Relaxed structures: AlAs0.5Sb0.5/GaSb on GaSb(110)

Each layer is strained to the substrate's lattice, and an alloy is one quasirandom cell.

Bulk AlAs0.5Sb0.5, strained in its (110) plane (16 Al, 8 As and 8 Sb atoms), relaxed in r2SCAN+rVV10:
32
Lattice="8.6394 0 0 0 12.218 0 0 0 8.2229" pbc="T T T"
Al 0.01 5.978 0.93
Al 4.2 12.209 0.917
Al 0.103 0.097 1.016
As 2.128 4.54 0.998
As 6.52 4.536 0.987
Al 4.32 5.869 1.017
As 2.116 10.773 0.978
Sb 6.506 10.762 0.992
As 0.041 1.605 3.043
Al 6.603 3.035 2.966
Sb 4.273 7.596 3.046
Al 2.154 9.265 2.957
Sb 4.296 1.6 3.057
Al 2.053 3.132 3.076
Sb 0.037 7.607 3.057
Al 6.474 9.139 3.087
Al 0.009 0.207 5.141
Al 4.183 5.966 5.143
As 2.112 4.531 5.175
Sb 6.507 4.555 5.162
Sb 2.128 10.769 5.169
Sb 6.52 10.768 5.183
Al 4.319 0.099 5.27
Al 0.118 6.081 5.254
As 0.029 1.605 7.228
As 4.284 1.608 7.242
Al 2.146 3.039 7.21
As 0.049 7.585 7.239
Sb 4.291 7.601 7.226
Al 6.612 9.024 7.202
Al 6.485 2.944 7.296
Al 2.047 9.146 7.302

A superlattice of the two layers (32 Al, 16 As, 32 Ga and 48 Sb atoms), relaxed in r2SCAN:
128
Lattice="8.6394 0 0 0 12.218 0 0 0 33.7247" pbc="T T T"
As 2.143 4.556 1.039
As 6.5 4.55 0.996
Al 0.004 5.92 0.986
Al 4.319 5.892 0.983
As 2.133 10.722 0.998
Sb 6.496 10.723 1.008
Al 4.2 12.128 1.018
Al 0.11 0.006 1.127
Al 6.594 3.009 2.949
Sb 4.274 7.571 3.042
Al 2.156 9.218 2.962
As 0.042 1.59 3.077
Sb 4.294 1.585 3.087
Al 2.06 3.113 3.088
Sb 0.041 7.574 3.084
Al 6.478 9.087 3.083
Al 4.185 5.934 5.138
Al 0.008 0.188 5.161
As 2.114 4.506 5.186
Sb 6.509 4.525 5.152
Sb 2.126 10.748 5.16
Sb 6.521 10.744 5.17
Al 4.32 0.073 5.285
Al 0.118 6.051 5.272
As 0.029 1.582 7.239
Al 2.149 3.012 7.213
As 0.047 7.564 7.248
Sb 4.293 7.579 7.218
Al 6.612 9.005 7.197
As 4.285 1.58 7.255
Al 6.484 2.92 7.288
Al 2.047 9.122 7.291
Al 4.2 12.182 9.149
Al 0.102 0.068 9.236
As 2.129 4.523 9.21
As 6.517 4.516 9.196
Al 4.32 5.851 9.24
Al 0.009 5.957 9.159
As 2.117 10.745 9.189
Sb 6.505 10.73 9.222
As 0.042 1.586 11.246
Al 6.601 3.009 11.166
Al 2.155 9.235 11.165
Sb 4.293 1.577 11.284
Al 2.053 3.112 11.275
Sb 0.039 7.578 11.293
Sb 4.272 7.565 11.287
Al 6.474 9.106 11.321
Al 0.006 0.178 13.33
As 2.109 4.505 13.369
Sb 6.508 4.528 13.356
Al 4.189 5.926 13.388
Sb 2.124 10.751 13.36
Sb 6.521 10.752 13.407
Al 4.319 0.059 13.488
Al 0.107 6.047 13.492
As 0.014 1.57 15.398
As 4.301 1.568 15.448
Al 6.48 2.88 15.445
Al 2.151 2.963 15.351
As 0.025 7.592 15.448
Sb 4.307 7.61 15.438
Al 6.607 9.038 15.441
Al 2.045 9.07 15.438
Ga 0.006 0.089 17.425
Ga 4.312 0.058 17.431
Sb 2.148 4.57 17.501
Sb 6.494 4.565 17.53
Ga 0.003 6.147 17.477
Sb 2.141 10.731 17.517
Sb 6.498 10.728 17.506
Ga 4.32 6.082 17.575
Sb 4.324 1.546 19.644
Sb 8.637 1.546 19.654
Ga 2.153 3.074 19.682
Ga 6.487 3.083 19.711
Sb 4.324 7.669 19.691
Sb 8.636 7.672 19.652
Ga 2.158 9.208 19.691
Ga 6.481 9.222 19.688
Ga 0.002 0.023 21.825
Ga 4.319 0.031 21.821
Sb 2.162 4.612 21.838
Ga 0.001 6.141 21.819
Sb 6.478 4.614 21.862
Ga 4.319 6.148 21.852
Sb 2.162 10.715 21.86
Sb 6.478 10.719 21.857
Sb 0.002 1.557 23.992
Sb 4.318 1.56 23.986
Ga 2.159 3.089 24.005
Ga 6.481 3.085 24.02
Sb 0.002 7.659 23.991
Sb 4.319 7.662 24.015
Ga 2.159 9.191 24.024
Ga 6.481 9.188 24.01
Ga 4.319 0.032 26.149
Ga 0.001 0.035 26.163
Sb 2.159 4.601 26.181
Sb 6.482 4.604 26.187
Ga 0.002 6.134 26.154
Ga 4.319 6.13 26.167
Sb 2.159 10.722 26.183
Sb 6.481 10.726 26.157
Sb 4.322 1.549 28.316
Sb 8.638 1.546 28.34
Sb 4.322 7.671 28.311
Sb 8.637 7.669 28.306
Ga 2.159 9.195 28.348
Ga 6.48 9.202 28.313
Ga 2.16 3.073 28.352
Ga 6.48 3.081 28.357
Ga 0.001 0.028 30.513
Ga 4.319 0.038 30.485
Sb 2.162 4.612 30.509
Sb 6.476 4.611 30.521
Ga 0.005 6.14 30.456
Ga 4.313 6.151 30.462
Sb 2.163 10.711 30.526
Sb 6.477 10.707 30.486
Sb 0.013 7.617 32.642
Ga 6.486 9.142 32.622
Sb 0.018 1.564 32.682
Sb 4.302 1.564 32.651
Ga 2.157 3.128 32.715
Ga 6.484 3.096 32.711
Sb 4.305 7.618 32.655
Ga 2.149 9.211 32.722
